Relaxed structures from a DFT study of the gas-phase abstraction CuCl + SiH3 → Cu + SiH3Cl

They can include metastable forms and fragments. Learned potentials proposed many of the starting structures.

The reactants' complex (1 Cl, 1 Cu, 3 H and 1 Si atoms, doublet), relaxed in ωB97X-D3(BJ):
6
pbc="F F F"
Cu 0.684 0.984 -1.079
Cl 2.332 0.098 -2.02
Si -0.567 -0.104 0.531
H -1.697 0.769 0.958
H 0.328 -0.389 1.68
H -1.08 -1.359 -0.07
